Relaxed surfaces of Fe6Sn23 (Fm-3m)

Miller indices refer to the conventional cell with roughly a = 13.7 Å. A slab's termination, or an adsorbate's site, needn't be the most stable one. Unless it was free, the lattice is the bulk crystal's, which may come from another functional.

A (111) slab with CO added as an adsorbate (1 C, 12 Fe, 1 O and 46 Sn atoms, net moment 1.2 μB), relaxed in RPBE with the first 36 atoms held:
60
Lattice="9.8386 0 0 0 17.0236 0 0 0 20.4976" pbc="T T F"
Sn 2.346 1.321 6.091
Sn 7.493 1.321 6.091
Sn 4.919 5.771 6.114
Sn 2.573 9.833 6.091
Sn 7.265 9.833 6.091
Sn 0 14.283 6.114
Sn 1.611 4.714 6.184
Sn 8.228 4.714 6.184
Sn 0 7.532 6.178
Sn 3.308 13.226 6.184
Sn 6.53 13.226 6.184
Sn 4.919 16.043 6.178
Fe 0 2.709 6.947
Fe 4.919 11.221 6.947
Sn 4.919 2.799 7.018
Fe 2.542 7.121 6.953
Fe 7.296 7.121 6.953
Sn 0 11.31 7.018
Fe 2.377 15.633 6.953
Fe 7.462 15.633 6.953
Sn 4.919 8.482 7.752
Sn 0 16.994 7.752
Sn 3.277 0.003 8.996
Sn 6.562 0.003 8.996
Sn 1.642 2.788 9.002
Sn 8.196 2.788 9.002
Sn 0 5.651 8.999
Sn 3.295 5.651 8.999
Sn 6.544 5.651 8.999
Sn 1.642 8.515 8.996
Sn 8.196 8.515 8.996
Sn 3.277 11.3 9.002
Sn 6.562 11.3 9.002
Sn 1.625 14.163 8.999
Sn 4.919 14.163 8.999
Sn 8.214 14.163 8.999
Sn 4.918 2.812 10.226
Sn 0.001 11.312 10.286
Sn 4.917 8.389 10.896
Sn 0.001 0.01 10.979
Fe 2.555 4.157 11.043
Fe 7.282 4.155 11.043
Fe 2.367 12.699 11.037
Fe 7.472 12.699 11.036
Fe 4.919 0.078 11.057
Fe 9.836 8.595 11.265
Sn 1.633 6.544 11.714
Sn 8.2 6.545 11.714
Sn 9.838 3.726 11.817
Sn 2.495 10.026 11.849
Sn 7.343 10.027 11.849
Sn 4.919 12.348 11.792
Sn 3.302 15.107 11.816
Sn 6.538 15.107 11.814
Sn 2.583 1.464 11.91
Sn 7.255 1.462 11.91
Sn 4.919 5.442 11.94
Sn -0.001 14.052 11.894
C 9.836 8.958 12.989
O 9.836 9.154 14.153

A (111) slab with CO2H added as an adsorbate (1 C, 12 Fe, 1 H, 2 O and 46 Sn atoms, net moment 0.8 μB), relaxed in RPBE with the first 36 atoms held:
62
Lattice="9.8386 0 0 0 17.0236 0 0 0 20.4976" pbc="T T F"
Sn 2.346 1.321 6.091
Sn 7.493 1.321 6.091
Sn 4.919 5.771 6.114
Sn 2.573 9.833 6.091
Sn 7.265 9.833 6.091
Sn 0 14.283 6.114
Sn 1.611 4.714 6.184
Sn 8.228 4.714 6.184
Sn 0 7.532 6.178
Sn 3.308 13.226 6.184
Sn 6.53 13.226 6.184
Sn 4.919 16.043 6.178
Fe 0 2.709 6.947
Fe 4.919 11.221 6.947
Sn 4.919 2.799 7.018
Fe 2.542 7.121 6.953
Fe 7.296 7.121 6.953
Sn 0 11.31 7.018
Fe 2.377 15.633 6.953
Fe 7.462 15.633 6.953
Sn 4.919 8.482 7.752
Sn 0 16.994 7.752
Sn 3.277 0.003 8.996
Sn 6.562 0.003 8.996
Sn 1.642 2.788 9.002
Sn 8.196 2.788 9.002
Sn 0 5.651 8.999
Sn 3.295 5.651 8.999
Sn 6.544 5.651 8.999
Sn 1.642 8.515 8.996
Sn 8.196 8.515 8.996
Sn 3.277 11.3 9.002
Sn 6.562 11.3 9.002
Sn 1.625 14.163 8.999
Sn 4.919 14.163 8.999
Sn 8.214 14.163 8.999
Sn 4.923 2.813 10.24
Sn 9.828 11.312 10.279
Sn 4.956 8.463 10.944
Fe 2.562 4.149 11.04
Fe 7.292 4.165 11.045
Fe 2.368 12.704 11.042
Fe 7.471 12.715 11.038
Sn 0.005 17.007 10.978
Fe 4.923 0.076 11.058
Fe 0.012 8.595 11.298
Sn 1.638 6.542 11.704
Sn 8.222 6.561 11.717
Sn 0.01 3.73 11.814
Sn 2.44 10.007 11.832
Sn 4.926 12.316 11.789
Sn 3.306 15.103 11.81
Sn 6.538 15.104 11.814
Sn 2.578 1.452 11.907
Sn 7.27 1.457 11.904
Sn 4.925 5.487 11.91
Sn 7.454 10.057 11.928
Sn 9.833 14.017 11.906
C 9.735 8.973 13.239
O 8.86 9.674 13.833
O 0.819 8.4 14.112
H 0.545 8.681 15.012

A (111) slab with CO2H added as an adsorbate (1 C, 12 Fe, 1 H, 2 O and 46 Sn atoms, net moment 0.5 μB), relaxed in RPBE with the first 36 atoms held:
62
Lattice="9.8386 0 0 0 17.0236 0 0 0 20.4976" pbc="T T F"
Sn 2.346 1.321 6.091
Sn 7.493 1.321 6.091
Sn 4.919 5.771 6.114
Sn 2.573 9.833 6.091
Sn 7.265 9.833 6.091
Sn 0 14.283 6.114
Sn 1.611 4.714 6.184
Sn 8.228 4.714 6.184
Sn 0 7.532 6.178
Sn 3.308 13.226 6.184
Sn 6.53 13.226 6.184
Sn 4.919 16.043 6.178
Fe 0 2.709 6.947
Fe 4.919 11.221 6.947
Sn 4.919 2.799 7.018
Fe 2.542 7.121 6.953
Fe 7.296 7.121 6.953
Sn 0 11.31 7.018
Fe 2.377 15.633 6.953
Fe 7.462 15.633 6.953
Sn 4.919 8.482 7.752
Sn 0 16.994 7.752
Sn 3.277 0.003 8.996
Sn 6.562 0.003 8.996
Sn 1.642 2.788 9.002
Sn 8.196 2.788 9.002
Sn 0 5.651 8.999
Sn 3.295 5.651 8.999
Sn 6.544 5.651 8.999
Sn 1.642 8.515 8.996
Sn 8.196 8.515 8.996
Sn 3.277 11.3 9.002
Sn 6.562 11.3 9.002
Sn 1.625 14.163 8.999
Sn 4.919 14.163 8.999
Sn 8.214 14.163 8.999
Sn 9.838 11.343 10.235
Sn 4.9 2.829 10.278
Sn 9.78 17.015 10.939
Fe 4.919 0.063 11.045
Fe 7.28 4.186 11.05
Sn 4.932 8.563 10.954
Fe 2.371 12.689 11.047
Fe 7.467 12.695 11.044
Fe 9.833 8.621 11.053
Fe 2.543 4.172 11.25
Sn 1.595 6.613 11.714
Sn 2.564 1.35 11.828
Sn 9.804 3.779 11.767
Sn 4.96 5.59 11.828
Sn 8.213 6.612 11.81
Sn 4.924 12.263 11.802
Sn 3.328 15.065 11.805
Sn 6.535 15.097 11.811
Sn 7.227 1.461 11.938
Sn 2.342 9.994 11.911
Sn 7.51 9.997 11.915
Sn 9.836 14.054 11.868
C 2.506 3.955 13.244
O 1.475 3.853 13.953
O 3.708 3.951 13.954
H 3.459 3.886 14.903

A (111) slab with N added as an adsorbate (12 Fe, 1 N and 46 Sn atoms, net moment 0.2 μB), relaxed in RPBE with the first 36 atoms held:
59
Lattice="9.8386 0 0 0 17.0236 0 0 0 20.4976" pbc="T T F"
Sn 2.346 1.321 6.091
Sn 7.493 1.321 6.091
Sn 4.919 5.771 6.114
Sn 2.573 9.833 6.091
Sn 7.265 9.833 6.091
Sn 0 14.283 6.114
Sn 1.611 4.714 6.184
Sn 8.228 4.714 6.184
Sn 0 7.532 6.178
Sn 3.308 13.226 6.184
Sn 6.53 13.226 6.184
Sn 4.919 16.043 6.178
Fe 0 2.709 6.947
Fe 4.919 11.221 6.947
Sn 4.919 2.799 7.018
Fe 2.542 7.121 6.953
Fe 7.296 7.121 6.953
Sn 0 11.31 7.018
Fe 2.377 15.633 6.953
Fe 7.462 15.633 6.953
Sn 4.919 8.482 7.752
Sn 0 16.994 7.752
Sn 3.277 0.003 8.996
Sn 6.562 0.003 8.996
Sn 1.642 2.788 9.002
Sn 8.196 2.788 9.002
Sn 0 5.651 8.999
Sn 3.295 5.651 8.999
Sn 6.544 5.651 8.999
Sn 1.642 8.515 8.996
Sn 8.196 8.515 8.996
Sn 3.277 11.3 9.002
Sn 6.562 11.3 9.002
Sn 1.625 14.163 8.999
Sn 4.919 14.163 8.999
Sn 8.214 14.163 8.999
Sn 9.829 11.336 10.236
Sn 4.892 2.808 10.345
Sn 4.923 8.543 10.946
Sn 0.055 16.99 10.935
Fe 7.253 4.174 11.023
Fe 9.828 8.631 11.042
Fe 2.363 12.667 11.047
Fe 7.458 12.696 11.044
Fe 4.91 0.128 11.081
Fe 2.566 4.19 11.094
Sn 8.247 6.569 11.765
Sn 4.921 12.268 11.81
Sn 3.319 15.049 11.771
Sn 6.545 15.13 11.79
Sn 7.433 1.557 11.894
Sn 4.949 5.583 11.852
Sn 1.529 6.571 11.858
Sn 2.324 9.956 11.893
Sn 7.507 9.975 11.904
Sn 9.821 14.026 11.863
Sn 2.6 1.229 12.163
N 1.772 3.216 12.342
Sn 9.619 3.919 12.875

A (111) slab with N added as an adsorbate (12 Fe, 1 N and 46 Sn atoms), relaxed in RPBE with the first 36 atoms held:
59
Lattice="9.8386 0 0 0 17.0236 0 0 0 20.4976" pbc="T T F"
Sn 2.346 1.321 6.091
Sn 7.493 1.321 6.091
Sn 4.919 5.771 6.114
Sn 2.573 9.833 6.091
Sn 7.265 9.833 6.091
Sn 0 14.283 6.114
Sn 1.611 4.714 6.184
Sn 8.228 4.714 6.184
Sn 0 7.532 6.178
Sn 3.308 13.226 6.184
Sn 6.53 13.226 6.184
Sn 4.919 16.043 6.178
Fe 0 2.709 6.947
Fe 4.919 11.221 6.947
Sn 4.919 2.799 7.018
Fe 2.542 7.121 6.953
Fe 7.296 7.121 6.953
Sn 0 11.31 7.018
Fe 2.377 15.633 6.953
Fe 7.462 15.633 6.953
Sn 4.919 8.482 7.752
Sn 0 16.994 7.752
Sn 3.277 0.003 8.996
Sn 6.562 0.003 8.996
Sn 1.642 2.788 9.002
Sn 8.196 2.788 9.002
Sn 0 5.651 8.999
Sn 3.295 5.651 8.999
Sn 6.544 5.651 8.999
Sn 1.642 8.515 8.996
Sn 8.196 8.515 8.996
Sn 3.277 11.3 9.002
Sn 6.562 11.3 9.002
Sn 1.625 14.163 8.999
Sn 4.919 14.163 8.999
Sn 8.214 14.163 8.999
Sn 4.94 2.881 10.082
Sn 0.009 11.303 10.268
Fe 2.638 4.202 11.028
Sn 4.946 8.419 10.977
Fe 2.369 12.68 11.047
Fe 4.811 0.125 11.1
Fe 7.339 4.128 11.066
Fe 0.008 8.528 11.069
Fe 7.468 12.69 11.055
Sn 9.559 16.981 11.232
Sn 0.113 3.482 11.829
Sn 1.652 6.533 11.79
Sn 8.24 6.528 11.786
Sn 4.917 12.278 11.799
Sn 3.282 15.092 11.786
Sn 6.501 15.134 11.798
Sn 2.369 9.931 11.899
Sn 7.498 9.936 11.901
Sn 0.015 13.952 11.937
Sn 7.005 1.524 11.958
Sn 4.977 5.414 11.95
Sn 2.888 1.73 12.119
N 0.783 1.444 12.276

A (111) slab with N added as an adsorbate (12 Fe, 1 N and 46 Sn atoms, net moment 0.7 μB), relaxed in RPBE with the first 36 atoms held:
59
Lattice="9.8386 0 0 0 17.0236 0 0 0 20.4976" pbc="T T F"
Sn 2.346 1.321 6.091
Sn 7.493 1.321 6.091
Sn 4.919 5.771 6.114
Sn 2.573 9.833 6.091
Sn 7.265 9.833 6.091
Sn 0 14.283 6.114
Sn 1.611 4.714 6.184
Sn 8.228 4.714 6.184
Sn 0 7.532 6.178
Sn 3.308 13.226 6.184
Sn 6.53 13.226 6.184
Sn 4.919 16.043 6.178
Fe 0 2.709 6.947
Fe 4.919 11.221 6.947
Sn 4.919 2.799 7.018
Fe 2.542 7.121 6.953
Fe 7.296 7.121 6.953
Sn 0 11.31 7.018
Fe 2.377 15.633 6.953
Fe 7.462 15.633 6.953
Sn 4.919 8.482 7.752
Sn 0 16.994 7.752
Sn 3.277 0.003 8.996
Sn 6.562 0.003 8.996
Sn 1.642 2.788 9.002
Sn 8.196 2.788 9.002
Sn 0 5.651 8.999
Sn 3.295 5.651 8.999
Sn 6.544 5.651 8.999
Sn 1.642 8.515 8.996
Sn 8.196 8.515 8.996
Sn 3.277 11.3 9.002
Sn 6.562 11.3 9.002
Sn 1.625 14.163 8.999
Sn 4.919 14.163 8.999
Sn 8.214 14.163 8.999
Sn 9.834 11.356 10.24
Sn 4.908 2.65 10.513
Sn 4.928 8.584 10.947
Sn 0.33 0.177 11.034
Fe 2.352 12.66 11.045
Fe 7.48 12.684 11.043
Fe 2.449 4.249 11.11
Fe 7.2 4.153 11.051
Fe 9.81 8.616 11.057
Fe 4.952 16.974 11.063
Sn 9.753 3.695 11.783
Sn 1.559 6.647 11.824
Sn 8.194 6.578 11.758
Sn 4.925 12.209 11.797
Sn 0.006 14.152 11.809
Sn 3.321 15.008 11.756
Sn 6.55 15.032 11.845
Sn 7.377 1.308 11.899
Sn 4.949 5.645 11.884
Sn 2.317 9.97 11.915
Sn 7.514 9.99 11.914
N 3.332 3.041 12.055
Sn 2.994 1.063 12.765

A (111) slab with O added as an adsorbate (12 Fe, 1 O and 46 Sn atoms, net moment 0.4 μB), relaxed in RPBE with the first 36 atoms held:
59
Lattice="9.8386 0 0 0 17.0236 0 0 0 20.4976" pbc="T T F"
Sn 2.346 1.321 6.091
Sn 7.493 1.321 6.091
Sn 4.919 5.771 6.114
Sn 2.573 9.833 6.091
Sn 7.265 9.833 6.091
Sn 0 14.283 6.114
Sn 1.611 4.714 6.184
Sn 8.228 4.714 6.184
Sn 0 7.532 6.178
Sn 3.308 13.226 6.184
Sn 6.53 13.226 6.184
Sn 4.919 16.043 6.178
Fe 0 2.709 6.947
Fe 4.919 11.221 6.947
Sn 4.919 2.799 7.018
Fe 2.542 7.121 6.953
Fe 7.296 7.121 6.953
Sn 0 11.31 7.018
Fe 2.377 15.633 6.953
Fe 7.462 15.633 6.953
Sn 4.919 8.482 7.752
Sn 0 16.994 7.752
Sn 3.277 0.003 8.996
Sn 6.562 0.003 8.996
Sn 1.642 2.788 9.002
Sn 8.196 2.788 9.002
Sn 0 5.651 8.999
Sn 3.295 5.651 8.999
Sn 6.544 5.651 8.999
Sn 1.642 8.515 8.996
Sn 8.196 8.515 8.996
Sn 3.277 11.3 9.002
Sn 6.562 11.3 9.002
Sn 1.625 14.163 8.999
Sn 4.919 14.163 8.999
Sn 8.214 14.163 8.999
Sn 4.919 2.826 10.217
Sn 0 11.327 10.231
Sn 0.001 -0.001 10.962
Fe 2.554 4.185 11.032
Fe 7.286 4.185 11.032
Sn 4.919 8.537 10.962
Fe 0 8.591 11.041
Fe 2.368 12.689 11.047
Fe 7.469 12.689 11.047
Fe 4.919 0.074 11.063
Sn 4.92 5.544 11.833
Sn 4.919 12.267 11.789
Sn 3.309 15.094 11.805
Sn 6.528 15.093 11.806
Sn 2.568 1.484 11.887
Sn 7.271 1.484 11.887
Sn 2.316 9.962 11.902
Sn 7.523 9.962 11.902
Sn -0.001 14.034 11.869
Sn 0 3.797 11.986
Sn 1.588 6.575 11.984
Sn 8.251 6.574 11.984
O 0 5.645 13.165

A (111) slab with O added as an adsorbate (12 Fe, 1 O and 46 Sn atoms, net moment 0.4 μB), relaxed in RPBE with the first 36 atoms held:
59
Lattice="9.8386 0 0 0 17.0236 0 0 0 20.4976" pbc="T T F"
Sn 2.346 1.321 6.091
Sn 7.493 1.321 6.091
Sn 4.919 5.771 6.114
Sn 2.573 9.833 6.091
Sn 7.265 9.833 6.091
Sn 0 14.283 6.114
Sn 1.611 4.714 6.184
Sn 8.228 4.714 6.184
Sn 0 7.532 6.178
Sn 3.308 13.226 6.184
Sn 6.53 13.226 6.184
Sn 4.919 16.043 6.178
Fe 0 2.709 6.947
Fe 4.919 11.221 6.947
Sn 4.919 2.799 7.018
Fe 2.542 7.121 6.953
Fe 7.296 7.121 6.953
Sn 0 11.31 7.018
Fe 2.377 15.633 6.953
Fe 7.462 15.633 6.953
Sn 4.919 8.482 7.752
Sn 0 16.994 7.752
Sn 3.277 0.003 8.996
Sn 6.562 0.003 8.996
Sn 1.642 2.788 9.002
Sn 8.196 2.788 9.002
Sn 0 5.651 8.999
Sn 3.295 5.651 8.999
Sn 6.544 5.651 8.999
Sn 1.642 8.515 8.996
Sn 8.196 8.515 8.996
Sn 3.277 11.3 9.002
Sn 6.562 11.3 9.002
Sn 1.625 14.163 8.999
Sn 4.919 14.163 8.999
Sn 8.214 14.163 8.999
Sn 9.801 11.346 10.087
Sn 4.933 2.821 10.253
Fe 7.342 4.169 11.042
Fe 7.478 12.694 11.039
Sn 0.008 16.972 10.973
Fe 4.918 0.066 11.062
Fe 2.562 4.28 11.088
Sn 5.087 8.5 11.13
Fe 9.761 8.652 11.058
Fe 2.358 12.625 11.097
Sn 0.035 3.796 11.784
Sn 8.228 6.615 11.782
Sn 1.756 6.839 11.778
Sn 4.927 12.202 11.762
Sn 3.298 15.066 11.801
Sn 6.515 15.073 11.806
Sn 2.57 1.457 11.892
Sn 7.296 1.457 11.896
Sn 5.066 5.481 11.893
Sn 9.813 13.965 11.906
Sn 7.667 10.15 12.088
O 3.22 8.544 12.163
Sn 1.792 10.181 12.281

A (100) slab (12 Fe and 46 Sn atoms, net moment 0.9 μB), relaxed in r2SCAN with the first 25 atoms held:
58
Lattice="9.8244 0 0 0 9.8244 0 0 0 27.3299" pbc="T T F"
Sn 0 0 11.687
Sn 3.373 0 11.687
Sn 6.451 0 11.687
Fe 2.539 2.539 11.687
Fe 7.286 2.539 11.687
Sn 0 3.373 11.687
Sn 0 6.451 11.687
Fe 2.539 7.286 11.687
Fe 7.286 7.286 11.687
Sn 4.912 2.654 13.269
Sn 2.654 4.912 13.269
Sn 7.171 4.912 13.269
Sn 4.912 7.171 13.269
Sn 1.669 1.669 14.061
Sn 8.155 1.669 14.061
Sn 1.669 8.155 14.061
Sn 8.155 8.155 14.061
Fe 4.912 4.912 14.97
Sn 4.912 0 15.148
Sn 0 4.912 15.148
Fe 0 0 15.326
Sn 3.243 3.243 16.234
Sn 6.582 3.243 16.234
Sn 3.243 6.582 16.234
Sn 6.582 6.582 16.234
Sn 5.895 2.753 7.213
Sn 2.772 3.922 7.199
Sn 7.062 5.893 7.203
Sn 3.938 7.057 7.211
Sn 0.005 4.912 8.318
Sn 4.917 9.82 8.315
Fe 4.917 4.909 8.592
Fe 0.006 0 9.025
Sn 2.191 1.487 9.086
Sn 8.335 2.177 9.095
Sn 1.485 7.638 9.092
Sn 7.65 8.332 9.089
Sn 5.071 2.692 10.165
Sn 2.691 4.745 10.154
Sn 7.139 5.072 10.159
Sn 4.756 7.125 10.169
Sn 0 2.361 16.889
Sn 0 7.43 16.954
Sn 2.272 9.795 16.987
Sn 7.548 9.803 16.988
Fe 2.375 2.32 18.563
Fe 7.442 2.33 18.566
Fe 2.295 7.499 18.552
Fe 7.521 7.51 18.55
Sn 4.911 1.274 18.678
Sn 4.912 8.019 18.859
Sn 2.539 4.909 18.961
Sn 7.276 4.917 18.964
Sn 9.821 2.824 19.825
Sn 8.116 0.009 19.966
Sn 9.821 7.118 20.008
Sn 1.697 9.82 19.964
Sn 4.91 3.678 20.345

A (100) slab (12 Fe and 46 Sn atoms, net moment 0.2 μB), relaxed in r2SCAN with the first 20 atoms held:
58
Lattice="9.8244 0 0 0 9.8244 0 0 0 28.4784" pbc="T T F"
Sn 4.912 2.654 12.36
Sn 2.654 4.912 12.36
Sn 7.171 4.912 12.36
Sn 4.912 7.171 12.36
Sn 1.669 1.669 13.152
Sn 8.155 1.669 13.152
Sn 1.669 8.155 13.152
Sn 8.155 8.155 13.152
Fe 4.912 4.912 14.061
Sn 4.912 0 14.239
Sn 0 4.912 14.239
Fe 0 0 14.417
Sn 3.243 3.243 15.326
Sn 6.582 3.243 15.326
Sn 3.243 6.582 15.326
Sn 6.582 6.582 15.326
Sn 2.258 0 16.118
Sn 7.566 0 16.118
Sn 0 2.258 16.118
Sn 0 7.566 16.118
Fe 0 0 7.569
Sn 4.912 0 7.75
Sn 0 4.912 7.75
Sn 1.761 1.761 8.338
Sn 8.064 1.761 8.338
Sn 1.761 8.064 8.338
Sn 8.064 8.064 8.338
Sn 4.912 2.733 9.205
Sn 2.733 4.912 9.205
Sn 7.091 4.912 9.205
Sn 4.912 7.091 9.205
Sn 0 0 10.441
Sn 3.357 0 10.644
Sn 6.468 0 10.644
Sn 0 3.357 10.644
Sn 0 6.468 10.644
Fe 2.556 2.556 10.802
Fe 7.269 2.556 10.802
Fe 2.556 7.269 10.802
Fe 7.269 7.269 10.802
Fe 2.361 2.361 17.672
Fe 7.464 2.361 17.672
Fe 2.361 7.464 17.672
Fe 7.464 7.464 17.672
Sn 4.912 1.567 17.754
Sn 1.567 4.912 17.754
Sn 8.258 4.912 17.754
Sn 4.912 8.258 17.754
Sn 4.912 4.912 18.014
Sn 2.185 0 19.26
Sn 7.639 0 19.26
Sn 0 2.185 19.26
Sn 0 7.639 19.26
Sn 3.164 3.164 20.09
Sn 6.66 3.164 20.09
Sn 3.164 6.66 20.09
Sn 6.66 6.66 20.09
Fe 4.912 4.912 20.848
